Relaxed structures from a DFT study of Y in place of Zr paired with a vacancy of O at the 180° domain wall on (010) in polar orthorhombic (Pca21) ZrO2

They can include metastable forms and reference structures, such as a clean host or a free molecule. Learned potentials proposed many of the starting structures, and made any amorphous part.

The defect with the wall at one place (O111YZr55, charge +1), relaxed in r2SCAN+rVV10:
167
Lattice="5.0826 5.2714 0 -5.0826 5.2714 0 0.0007 0.0002 35.3542" pbc="T T T"
O -1.302 1.391 0.239
O -3.842 6.547 0.237
O 1.241 6.548 0.235
O -1.301 6.663 0.239
Zr 0.001 2.826 1.183
Zr -2.54 5.107 1.181
Zr 2.542 5.106 1.18
Zr 0 8.098 1.184
O -3.18 3.314 2.14
O 1.903 3.313 2.139
O -0.64 4.613 2.14
O 4.441 4.613 2.14
O -0.627 1.97 2.918
O -3.171 5.951 2.918
O 1.912 5.951 2.917
O -0.627 7.242 2.919
Zr 0.029 0.175 3.882
Zr 0.029 5.447 3.882
Zr -2.513 7.741 3.879
Zr 2.57 7.741 3.879
O -1.238 3.88 4.841
O -3.78 4.03 4.841
O 1.302 4.03 4.841
O -1.238 9.151 4.841
O 1.305 1.393 5.261
O -1.237 6.515 5.261
O 3.846 6.515 5.261
O 1.305 6.665 5.261
Zr 0.034 2.805 6.215
Zr -2.507 5.098 6.212
Zr 2.576 5.098 6.212
Zr 0.034 8.076 6.215
O -3.156 3.303 7.183
O 1.927 3.303 7.183
O -0.617 4.595 7.184
O -0.617 9.867 7.184
O -0.615 1.961 7.963
O -3.159 5.932 7.963
O 1.924 5.932 7.963
O -0.615 7.232 7.963
Zr 0.029 0.166 8.913
Zr 0.029 5.438 8.913
Zr -2.513 7.72 8.91
Zr 2.57 7.72 8.91
O 1.274 3.885 9.863
O -1.266 3.996 9.866
O 3.816 3.996 9.865
O 1.274 9.156 9.863
O 1.302 1.365 10.312
O -1.24 6.515 10.309
O 3.842 6.515 10.309
O 1.302 6.635 10.311
Zr 0 2.794 11.23
Zr -2.541 5.08 11.229
Zr 2.542 5.079 11.225
Zr 0.001 8.065 11.23
O -1.891 3.291 12.214
O 0.656 4.575 12.216
O -1.89 8.563 12.216
O 0.652 9.848 12.216
O 0.627 1.948 12.993
O -1.912 5.916 12.989
O 3.177 5.92 12.987
O 0.631 7.214 12.986
Zr -0.029 0.148 13.927
Zr -0.025 5.414 13.928
Zr -2.569 7.716 13.927
Zr 2.518 7.704 13.923
O 1.257 3.845 14.931
O -1.286 3.996 14.923
O 3.792 4.015 14.924
O 1.252 9.115 14.921
O -1.307 1.375 15.343
O -3.846 6.47 15.333
O 1.241 6.467 15.317
O -1.303 6.647 15.322
Zr -2.561 5.064 16.248
Zr -0.014 2.762 16.28
Zr 2.527 5.082 16.282
Zr -0.015 8.038 16.258
O -1.853 3.309 17.312
O 0.695 4.53 17.289
O -1.85 8.583 17.287
O 0.7 9.801 17.31
O 0.638 1.906 18.03
O -1.874 5.935 17.975
O 0.687 7.183 17.968
O 3.211 5.923 18.064
Zr -0.07 5.409 18.927
Zr -2.559 7.681 18.944
Zr -0.023 0.09 18.984
Zr 2.508 7.702 18.985
O 1.26 3.814 19.972
O -1.298 4.01 20.01
O 3.78 3.969 19.998
O 1.229 9.044 20.044
O -3.825 6.377 20.333
O 1.198 6.419 20.276
O -1.295 6.699 20.33
O 3.743 6.603 20.537
Zr 2.42 5.023 21.207
Zr 0.029 2.738 21.36
Zr -2.502 5.08 21.381
Zr 0.012 8.01 21.401
O 0.86 4.421 22.416
O -1.581 3.338 22.501
O -3.982 4.254 22.544
O 3.536 3.778 22.58
O 1.121 6.921 22.845
O 0.891 1.79 22.903
O -1.592 6.218 22.882
Y -0.052 0.08 24.061
Zr -0.028 5.436 24.059
Zr -2.615 7.815 24.102
Zr 2.358 8.008 24.098
O 1.101 3.856 25.041
O -1.421 4.229 25.091
O -1.419 1.545 25.158
O 3.606 4.101 25.189
O 1.125 9.125 25.213
O 1.145 6.53 25.403
O -1.352 6.771 25.376
O 1.214 1.312 25.48
Zr -0.143 2.804 26.438
Zr -2.656 5.202 26.506
Zr 2.378 5.163 26.475
Zr -0.166 8.092 26.54
O -1.932 3.371 27.428
O 0.597 4.583 27.429
O 3.141 3.391 27.512
O 0.625 9.873 27.493
O 0.637 1.968 28.135
O -1.86 6.047 28.136
O 3.225 6.057 28.067
O 0.666 7.202 28.143
Zr -0.083 0.204 29.173
Zr -0.072 5.458 29.18
Zr -2.634 7.783 29.196
Zr 2.468 7.791 29.159
O 1.171 3.893 30.134
O -1.367 4.082 30.123
O 3.716 4.09 30.138
O 1.179 9.157 30.134
O 1.185 1.259 30.531
O -1.361 1.443 30.507
O 1.195 6.529 30.52
O -1.348 6.7 30.529
Zr -0.09 2.829 31.528
Zr -2.625 5.128 31.523
Zr 2.457 5.135 31.526
Zr -0.08 8.103 31.522
O -1.956 3.333 32.469
O 3.124 3.332 32.469
O 0.583 4.621 32.47
O 0.588 9.892 32.474
O 0.609 1.983 33.238
O -1.931 5.967 33.24
O 3.16 5.973 33.234
O 0.614 7.251 33.234
Zr -0.035 0.195 34.223
Zr -0.038 5.467 34.222
Zr -2.578 7.751 34.218
Zr 2.504 7.75 34.222
O -1.273 3.91 35.145
O -3.815 4.029 35.148
O 1.267 4.03 35.147
O -1.273 9.182 35.144

The defect with the wall at one place (O111YZr55, charge +1), relaxed in r2SCAN+rVV10:
167
Lattice="5.0826 5.2714 0 -5.0826 5.2714 0 0.0007 0.0002 35.3542" pbc="T T T"
O -1.242 1.382 0.214
O -3.784 6.534 0.216
O 1.299 6.534 0.214
O -1.242 6.653 0.216
Zr 0.057 2.815 1.135
Zr -2.485 5.102 1.137
Zr 2.598 5.101 1.133
Zr 0.057 8.087 1.134
O -3.14 3.318 2.121
O 1.944 3.318 2.122
O -0.598 4.6 2.124
O -0.598 9.874 2.118
O -0.579 1.973 2.891
O -3.115 5.944 2.895
O 1.958 5.952 2.891
O -0.579 7.249 2.897
Zr 0.075 0.173 3.832
Zr 0.077 5.454 3.83
Zr -2.464 7.748 3.835
Zr 2.617 7.739 3.83
O -1.204 3.88 4.839
O -3.748 4.034 4.835
O 1.336 4.056 4.825
O -1.209 9.151 4.831
O 1.35 1.414 5.225
O -1.187 6.504 5.244
O 3.891 6.501 5.218
O 1.354 6.691 5.243
Zr 0.064 2.803 6.163
Zr -2.478 5.106 6.163
Zr 2.596 5.129 6.184
Zr 0.058 8.073 6.188
O -3.212 3.369 7.241
O 1.894 3.357 7.177
O -0.671 9.841 7.19
O -0.671 4.561 7.252
O -0.658 1.958 7.862
O -3.166 5.993 7.875
O -0.602 7.223 7.94
O 1.892 5.987 7.954
Zr 0.109 0.17 8.822
Zr -2.483 7.749 8.843
Zr 0.068 5.423 8.899
Zr 2.627 7.755 8.9
O 1.378 4.009 9.866
O -1.185 9.144 9.908
O -3.729 4.074 9.957
O -1.18 3.834 10.054
O 3.897 6.431 10.126
O 1.28 1.494 10.184
O -1.251 6.439 10.251
O 1.366 6.707 10.412
Zr 2.672 5.092 11.133
Zr 0.054 2.758 11.34
Zr -2.547 5.163 11.304
Zr -0.013 8.039 11.287
O 1.166 4.25 12.386
O 3.764 4.026 12.496
O 1.364 8.918 12.524
O -1.259 1.562 12.598
O -3.438 6.582 12.649
O -1.301 4.232 12.665
O -0.617 6.827 12.835
Y -4.943 5.335 13.892
Zr -2.303 2.734 13.98
Zr 0.128 5.216 13.976
Zr -2.22 7.734 14.033
O 1.404 6.717 14.91
O 1.598 4.077 14.981
O -0.953 3.803 15.085
O -3.498 4.12 15.097
O -0.98 8.994 15.101
O -1.136 1.291 15.336
O -1.093 6.433 15.306
O -3.572 6.726 15.316
Zr 0.266 2.723 16.429
Zr 2.841 5.098 16.37
Zr -2.328 5.155 16.448
Zr 0.309 7.986 16.376
O -3.047 3.337 17.39
O 2.025 3.355 17.399
O -0.525 4.532 17.392
O -0.495 9.806 17.378
O 1.914 6.046 17.906
O -0.595 7.162 18.003
O -0.562 1.883 18.064
O -3.136 6.006 18.062
Zr -2.353 2.47 19.088
Zr -4.911 5.411 19.105
Zr 0.177 5.425 19.061
Zr -2.363 7.748 19.093
O -1.078 3.846 20.047
O -3.614 4.043 20.047
O 1.467 4.056 20.037
O -1.074 9.113 20.05
O -1.097 1.213 20.441
O -1.085 6.489 20.423
O -3.634 6.672 20.448
O 1.457 6.669 20.399
Zr 0.178 2.797 21.435
Zr -2.357 5.101 21.435
Zr 2.718 5.094 21.44
Zr 0.188 8.059 21.434
O -3.031 3.3 22.379
O 2.046 3.303 22.382
O -0.491 4.591 22.383
O -0.491 9.855 22.382
O -0.523 1.952 23.145
O 2.011 5.947 23.14
O -0.526 7.223 23.143
O -3.06 5.937 23.151
Zr 0.126 0.17 24.129
Zr 0.123 5.443 24.133
Zr -2.417 7.725 24.132
Zr 2.667 7.727 24.132
O -3.723 3.889 25.054
O 1.36 3.89 25.054
O -1.182 4.009 25.054
O -1.182 9.28 25.053
O -1.155 1.255 25.499
O -1.155 6.527 25.501
O -3.697 6.644 25.501
O 1.386 6.643 25.499
Zr 0.082 2.81 26.443
Zr -2.46 5.09 26.445
Zr 2.624 5.09 26.444
Zr 0.082 8.082 26.443
O -1.822 3.3 27.401
O -4.363 4.602 27.401
O 0.719 4.601 27.4
O -1.821 8.572 27.401
O 0.706 1.961 28.179
O -1.836 5.943 28.179
O 3.247 5.943 28.179
O 0.706 7.232 28.179
Zr 0.046 0.169 29.141
Zr 0.046 5.441 29.141
Zr -2.495 7.736 29.142
Zr 2.587 7.736 29.142
O 1.311 3.878 30.101
O -1.23 4.029 30.101
O 3.852 4.029 30.101
O 1.312 9.15 30.101
O -1.232 1.392 30.521
O -3.773 6.515 30.521
O 1.309 6.515 30.521
O -1.232 6.664 30.521
Zr 0.036 2.809 31.473
Zr -2.505 5.1 31.474
Zr 2.578 5.1 31.474
Zr 0.036 8.08 31.473
O -1.858 3.308 32.442
O -4.4 4.602 32.442
O 0.682 4.602 32.442
O -1.859 8.579 32.442
O 0.681 1.97 33.222
O -1.861 5.942 33.223
O 3.222 5.942 33.222
O 0.681 7.241 33.222
Zr 0.033 0.179 34.17
Zr 0.033 5.451 34.17
Zr -2.508 7.734 34.171
Zr 2.575 7.735 34.172
O -1.214 3.902 35.125
O -3.756 4.013 35.123
O 1.328 4.013 35.123
O -1.215 9.173 35.123

The defect with the wall at one place (O111YZr55, charge +1), relaxed in r2SCAN+rVV10:
167
Lattice="5.0826 5.2714 0 -5.0826 5.2714 0 0.0007 0.0002 35.3542" pbc="T T T"
O -1.296 1.378 0.231
O -3.836 6.53 0.229
O 1.246 6.53 0.229
O -1.296 6.649 0.231
Zr 0.007 2.81 1.161
Zr -2.534 5.092 1.158
Zr 2.549 5.092 1.158
Zr 0.008 8.082 1.161
O -3.174 3.3 2.131
O 1.909 3.3 2.13
O -0.635 4.596 2.131
O -0.635 9.867 2.131
O -0.615 1.957 2.91
O -3.158 5.934 2.909
O 1.924 5.934 2.909
O -0.615 7.228 2.909
Zr 0.041 0.161 3.859
Zr 0.04 5.433 3.859
Zr -2.501 7.725 3.856
Zr 2.581 7.726 3.856
O -1.231 3.866 4.832
O -3.773 4.015 4.833
O 1.309 4.013 4.832
O -1.231 9.136 4.831
O 1.32 1.38 5.253
O -1.223 6.499 5.252
O 3.86 6.499 5.252
O 1.32 6.651 5.251
Zr 0.044 2.79 6.191
Zr -2.497 5.085 6.192
Zr 2.587 5.083 6.187
Zr 0.045 8.06 6.193
O -3.146 3.29 7.174
O 1.934 3.29 7.176
O -0.609 4.577 7.176
O -0.607 9.849 7.174
O 1.941 5.914 7.948
O -0.602 1.946 7.956
O -3.145 5.916 7.956
O -0.599 7.219 7.955
Zr 0.039 0.156 8.89
Zr 0.049 5.419 8.892
Zr -2.498 7.708 8.89
Zr 2.585 7.701 8.885
O 1.294 3.874 9.862
O -1.249 3.972 9.857
O 3.829 3.989 9.855
O 1.288 9.144 9.851
O -1.223 6.495 10.294
O 3.858 6.5 10.313
O -3.765 6.622 10.307
O 1.321 6.621 10.292
Zr 0.015 2.775 11.221
Zr -2.53 5.055 11.188
Zr 2.558 5.071 11.223
Zr 0.016 8.05 11.198
O -1.872 3.285 12.226
O 0.679 4.557 12.206
O -1.868 8.558 12.203
O 0.682 9.826 12.225
O -1.897 5.912 12.946
O 0.66 7.205 12.939
O 0.614 1.927 12.997
O 3.19 5.905 13.028
Zr -0.014 0.1 13.927
Zr -0.06 5.419 13.873
Zr -2.551 7.674 13.889
Zr 2.517 7.699 13.927
O 1.27 3.824 14.902
O -1.286 4 14.941
O 3.791 3.96 14.928
O 1.241 9.059 14.973
O 1.211 6.432 15.228
O -3.814 6.388 15.282
O -1.284 6.693 15.281
O 3.757 6.593 15.48
Zr 2.432 5.018 16.139
Zr 0.035 2.742 16.298
Zr -2.491 5.077 16.316
Zr 0.024 8.022 16.334
O 0.855 4.436 17.344
O -1.588 3.328 17.432
O 3.533 3.775 17.513
O -3.987 4.267 17.471
O -1.612 6.204 17.837
O 1.096 6.94 17.8
O 0.882 1.806 17.852
Y -0.048 0.084 18.999
Zr -0.027 5.44 19
Zr -2.611 7.812 19.045
Zr 2.362 8.007 19.041
O 1.104 3.86 19.978
O -1.417 4.226 20.03
O -1.417 1.543 20.099
O 3.611 4.099 20.126
O 1.129 9.128 20.15
O 1.149 6.532 20.347
O -1.348 6.768 20.321
O 1.217 1.314 20.421
Zr -0.139 2.805 21.377
Zr -2.652 5.202 21.446
Zr 2.382 5.162 21.413
Zr -0.161 8.094 21.479
O -1.929 3.373 22.369
O 0.602 4.582 22.37
O 0.63 9.872 22.434
O 3.146 3.393 22.454
O 3.225 6.058 23.004
O 0.637 1.967 23.072
O -1.861 6.048 23.076
O 0.665 7.202 23.083
Zr -0.087 0.203 24.111
Zr -0.075 5.456 24.119
Zr -2.638 7.785 24.135
Zr 2.464 7.794 24.098
O 1.166 3.888 25.081
O -1.372 4.087 25.069
O 3.71 4.096 25.085
O 1.174 9.152 25.08
O -1.364 1.451 25.442
O 1.182 1.252 25.465
O 1.192 6.522 25.455
O -1.351 6.709 25.465
Zr -0.091 2.824 26.472
Zr -2.626 5.134 26.466
Zr 2.456 5.14 26.47
Zr -0.081 8.098 26.466
O -1.929 3.352 27.435
O 3.152 3.351 27.436
O 0.611 4.602 27.437
O 0.615 9.874 27.44
O 0.628 1.961 28.157
O -1.913 5.988 28.159
O 3.179 5.995 28.153
O 0.633 7.229 28.154
Zr -0.06 0.184 29.165
Zr -0.064 5.456 29.163
Zr -2.602 7.761 29.16
Zr 2.48 7.761 29.163
O 1.202 3.885 30.119
O -1.339 4.054 30.119
O 3.744 4.056 30.119
O 1.202 9.155 30.12
O 1.208 1.252 30.526
O -1.335 1.415 30.525
O 1.208 6.524 30.523
O -1.334 6.687 30.526
Zr -0.062 2.817 31.503
Zr -2.604 5.115 31.501
Zr 2.479 5.115 31.5
Zr -0.062 8.089 31.504
O -1.943 3.319 32.459
O 3.139 3.319 32.459
O 0.6 4.609 32.459
O 0.601 9.88 32.46
O 0.614 1.972 33.234
O 3.158 5.95 33.233
O -1.925 5.95 33.233
O 0.615 7.243 33.233
Zr -0.029 0.181 34.201
Zr -0.029 5.453 34.201
Zr -2.57 7.735 34.198
Zr 2.513 7.735 34.198
O -1.268 3.897 35.136
O -3.811 4.013 35.138
O 1.272 4.013 35.138
O -1.268 9.169 35.136

The defect with the wall at one place (O111YZr55, charge +1), relaxed in r2SCAN+rVV10:
167
Lattice="5.0826 5.2714 0 -5.0826 5.2714 0 0.0007 0.0002 35.3542" pbc="T T T"
O -1.297 1.374 0.231
O -3.837 6.527 0.228
O 1.246 6.527 0.228
O -1.297 6.646 0.231
Zr 0.006 2.806 1.161
Zr -2.535 5.089 1.157
Zr 2.548 5.089 1.158
Zr 0.006 8.078 1.161
O -3.179 3.298 2.132
O 1.904 3.298 2.132
O -0.64 4.59 2.132
O -0.64 9.861 2.132
O -0.62 1.952 2.908
O -3.163 5.93 2.907
O 1.92 5.93 2.907
O -0.619 7.224 2.908
Zr 0.039 0.155 3.858
Zr 0.038 5.427 3.858
Zr -2.504 7.721 3.855
Zr 2.578 7.721 3.855
O -1.234 3.856 4.837
O -3.776 4.014 4.838
O 1.306 4.013 4.838
O -1.235 9.127 4.837
O 1.316 1.382 5.247
O -1.227 6.486 5.247
O 3.856 6.487 5.247
O 1.316 6.652 5.248
Zr 0.035 2.78 6.193
Zr -2.505 5.082 6.192
Zr 2.579 5.082 6.191
Zr 0.036 8.051 6.196
O 1.894 3.304 7.199
O -0.648 4.552 7.199
O 1.898 8.573 7.2
O -0.646 9.825 7.199
O -0.631 1.92 7.934
O -3.176 5.93 7.93
O 1.914 5.926 7.936
O -0.628 7.193 7.932
Zr 0.05 0.141 8.89
Zr 0.056 5.403 8.89
Zr -2.492 7.709 8.887
Zr 2.595 7.707 8.889
O -1.217 3.831 9.886
O -3.761 4.001 9.88
O 1.317 3.997 9.891
O -1.221 9.115 9.883
O -1.205 6.468 10.282
O 3.882 6.474 10.307
O -3.745 6.637 10.29
O 1.339 6.636 10.297
Zr 0.06 2.761 11.243
Zr -2.482 5.065 11.215
Zr 2.601 5.064 11.239
Zr 0.056 8.045 11.213
O -3.143 3.265 12.228
O 1.938 3.272 12.22
O -0.612 4.54 12.23
O -0.596 9.822 12.238
O -3.146 5.881 12.978
O 1.964 5.893 13.014
O -0.616 7.178 12.951
O -0.584 1.927 13.052
Zr 0.029 5.437 13.915
Zr -2.482 7.651 13.908
Zr 2.608 7.714 13.925
Zr 0.062 0.122 13.957
O 1.308 3.858 14.878
O -1.234 3.978 14.927
O 1.302 9.145 14.906
O -1.251 9.194 14.909
O -1.192 6.528 15.327
O -3.731 6.594 15.327
O 1.322 6.645 15.299
O 3.874 6.435 15.482
Zr 2.463 5.003 16.122
Zr 0.048 2.761 16.302
Zr -2.452 5.069 16.301
Zr 0.079 8.087 16.291
O -4.102 4.389 17.346
O 0.751 4.557 17.27
O -1.713 3.238 17.363
O 3.432 3.755 17.491
O 0.802 1.924 17.936
O -1.755 6.123 17.935
O 0.905 7.078 17.923
Y -0.023 0.109 19.006
Zr -0.038 5.471 19.021
Zr -2.599 7.801 19.067
Zr 2.382 7.976 19.088
O 1.131 3.898 19.969
O -1.395 4.189 20.025
O -1.408 1.51 20.135
O 3.649 4.08 20.118
O 1.159 9.151 20.136
O 1.174 6.547 20.388
O -1.328 6.747 20.363
O 1.232 1.33 20.452
Zr -0.11 2.821 21.384
Zr 2.415 5.153 21.411
Zr -2.627 5.197 21.45
Zr -0.132 8.102 21.48
O -1.923 3.363 22.365
O 3.153 3.381 22.447
O 0.611 4.59 22.369
O 0.636 9.882 22.428
O 3.22 6.046 23.025
O 0.633 1.978 23.09
O -1.869 6.031 23.099
O 0.656 7.215 23.105
Zr -0.074 0.205 24.117
Zr -0.062 5.458 24.125
Zr -2.624 7.783 24.14
Zr 2.476 7.789 24.105
O 1.18 3.891 25.083
O -1.357 4.081 25.071
O 3.725 4.09 25.085
O 1.188 9.156 25.081
O 1.195 1.255 25.472
O -1.351 1.446 25.451
O 1.205 6.524 25.464
O -1.338 6.705 25.473
Zr -0.078 2.824 26.474
Zr -2.614 5.131 26.468
Zr 2.469 5.137 26.472
Zr -0.068 8.098 26.468
O -1.922 3.349 27.436
O 3.16 3.348 27.437
O 0.619 4.603 27.438
O 0.623 9.875 27.441
O 0.633 1.961 28.162
O -1.908 5.985 28.164
O 3.184 5.991 28.158
O 0.637 7.23 28.158
Zr -0.053 0.183 29.167
Zr -0.057 5.455 29.165
Zr -2.595 7.759 29.162
Zr 2.487 7.759 29.165
O 1.208 3.884 30.12
O -1.332 4.051 30.12
O 3.751 4.053 30.12
O 1.208 9.154 30.121
O -1.329 1.412 30.528
O -3.868 6.522 30.528
O 1.214 6.522 30.526
O -1.328 6.684 30.528
Zr -0.056 2.816 31.503
Zr -2.599 5.112 31.501
Zr 2.483 5.112 31.501
Zr -0.057 8.087 31.504
O -1.94 3.316 32.459
O 3.142 3.315 32.459
O 0.603 4.607 32.46
O 0.603 9.878 32.46
O 0.615 1.97 33.235
O -1.924 5.947 33.234
O 3.159 5.947 33.234
O 0.615 7.24 33.234
Zr -0.029 0.178 34.201
Zr -0.029 5.449 34.201
Zr -2.57 7.732 34.198
Zr 2.513 7.732 34.197
O -1.268 3.894 35.136
O -3.811 4.009 35.138
O 1.272 4.009 35.138
O -1.268 9.165 35.136

The defect with the wall at one place (O111YZr55, charge +1), relaxed in r2SCAN+rVV10:
167
Lattice="5.0826 5.2714 0 -5.0826 5.2714 0 0.0007 0.0002 35.3542" pbc="T T T"
O -1.222 1.379 0.228
O -3.762 6.533 0.226
O 1.321 6.533 0.226
O -1.222 6.65 0.228
Zr 0.079 2.812 1.16
Zr -2.462 5.095 1.157
Zr 2.621 5.095 1.158
Zr 0.079 8.083 1.16
O -3.107 3.303 2.126
O 1.975 3.303 2.126
O -0.568 4.597 2.127
O -0.568 9.868 2.127
O -0.552 1.96 2.903
O -3.096 5.935 2.902
O 1.986 5.935 2.902
O -0.553 7.231 2.903
Zr 0.101 0.162 3.856
Zr 0.101 5.434 3.856
Zr -2.441 7.727 3.853
Zr 2.642 7.728 3.853
O -1.173 3.863 4.831
O -3.715 4.02 4.831
O 1.368 4.02 4.831
O -1.173 9.135 4.83
O -1.167 1.222 5.24
O -1.167 6.494 5.241
O -3.707 6.66 5.241
O 1.375 6.66 5.241
Zr 0.094 2.786 6.191
Zr -2.447 5.09 6.189
Zr 2.636 5.089 6.187
Zr 0.094 8.058 6.19
O -3.132 3.311 7.191
O 1.95 3.312 7.193
O -0.594 4.559 7.194
O -0.594 9.831 7.191
O -0.579 1.928 7.922
O -3.121 5.936 7.924
O 1.958 5.939 7.921
O -0.578 7.203 7.925
Zr 0.102 0.141 8.885
Zr 0.105 5.417 8.883
Zr -2.439 7.719 8.884
Zr 2.642 7.711 8.88
O -1.171 3.842 9.882
O -3.713 4.003 9.878
O 1.371 4.019 9.878
O -1.174 9.114 9.88
O -1.156 6.47 10.282
O 3.923 6.471 10.271
O -3.698 6.644 10.281
O 1.387 6.648 10.29
Zr 0.102 2.769 11.218
Zr -2.436 5.063 11.209
Zr 2.642 5.082 11.233
Zr 0.098 8.039 11.229
O 1.966 3.293 12.218
O -0.583 9.822 12.221
O -3.132 3.297 12.252
O -0.597 4.537 12.259
O -0.579 1.92 12.94
O -3.109 5.912 12.96
O 1.961 5.919 13.01
O -0.562 7.178 12.973
Zr -4.945 5.404 13.893
Zr 0.095 5.397 13.937
Zr -2.454 7.671 13.897
Zr 2.65 7.702 13.941
O -1.183 9.095 14.845
O 1.363 3.947 14.883
O -3.718 3.984 14.949
O -1.174 3.815 14.977
O -1.124 1.176 15.244
O -1.16 6.452 15.327
O -3.697 6.66 15.342
O 1.422 6.591 15.458
Zr 2.728 4.981 16.098
Zr 0.073 2.772 16.313
Zr -2.47 5.087 16.306
Zr 0.08 8.034 16.316
O -0.723 9.734 17.208
O 1.799 3.592 17.411
O -0.709 4.51 17.366
O 1.82 8.619 17.401
O -0.915 1.849 17.869
O -3.097 6.108 17.96
O -0.57 7.161 18.037
Y 0.09 0.146 19.014
Zr -2.399 2.628 19.111
Zr -0.087 5.395 19.088
Zr -2.491 7.785 19.065
O 1.453 6.472 19.947
O 1.215 3.874 19.987
O 3.757 4.019 20.033
O -1.301 4.076 20.076
O 1.303 9.099 20.161
O -1.216 1.398 20.493
O -1.175 6.566 20.462
O -3.683 6.688 20.46
Zr 2.565 5.16 21.388
Zr -0.043 8.128 21.437
Zr 0.054 2.81 21.45
Zr -2.56 5.152 21.494
O 0.721 4.656 22.343
O -1.796 3.396 22.437
O 3.253 3.383 22.402
O -4.41 4.644 22.411
O 0.787 7.209 23.008
O 0.735 1.985 23.148
O -1.815 6.028 23.141
O 3.264 5.997 23.112
Zr 0.03 5.457 24.112
Zr 2.58 7.771 24.117
Zr 0.013 0.204 24.152
Zr -2.514 7.787 24.155
O 1.278 3.903 25.076
O -1.25 4.083 25.089
O 3.821 4.081 25.093
O 1.28 9.159 25.067
O 1.288 6.532 25.445
O -1.248 1.441 25.484
O -3.781 6.541 25.495
O -1.234 6.713 25.477
Zr 0.023 2.835 26.481
Zr -2.513 5.133 26.472
Zr 2.555 5.142 26.478
Zr 0.028 8.103 26.476
O -1.834 3.35 27.441
O -4.37 4.611 27.436
O 0.709 4.613 27.439
O -1.837 8.624 27.437
O 0.714 1.97 28.174
O -1.818 5.992 28.164
O 3.264 5.99 28.168
O 0.729 7.232 28.159
Zr 0.033 0.187 29.169
Zr 0.031 5.46 29.173
Zr -2.509 7.764 29.167
Zr 2.576 7.762 29.171
O 1.293 3.89 30.12
O -1.247 4.056 30.121
O 3.836 4.056 30.12
O 1.293 9.159 30.119
O -1.241 1.414 30.531
O -3.781 6.528 30.53
O 1.3 6.529 30.529
O -1.241 6.687 30.527
Zr 0.027 2.821 31.506
Zr -2.516 5.115 31.504
Zr 2.568 5.115 31.503
Zr 0.026 8.093 31.506
O -1.861 3.318 32.457
O -4.4 4.613 32.458
O 0.682 4.613 32.458
O -1.862 8.59 32.457
O 0.693 1.974 33.234
O -1.846 5.952 33.233
O 3.236 5.952 33.234
O 0.693 7.246 33.234
Zr 0.048 0.183 34.202
Zr 0.048 5.454 34.202
Zr -2.493 7.737 34.199
Zr 2.589 7.737 34.199
O -1.193 3.899 35.132
O -3.735 4.015 35.135
O 1.347 4.015 35.135
O -1.193 9.17 35.132
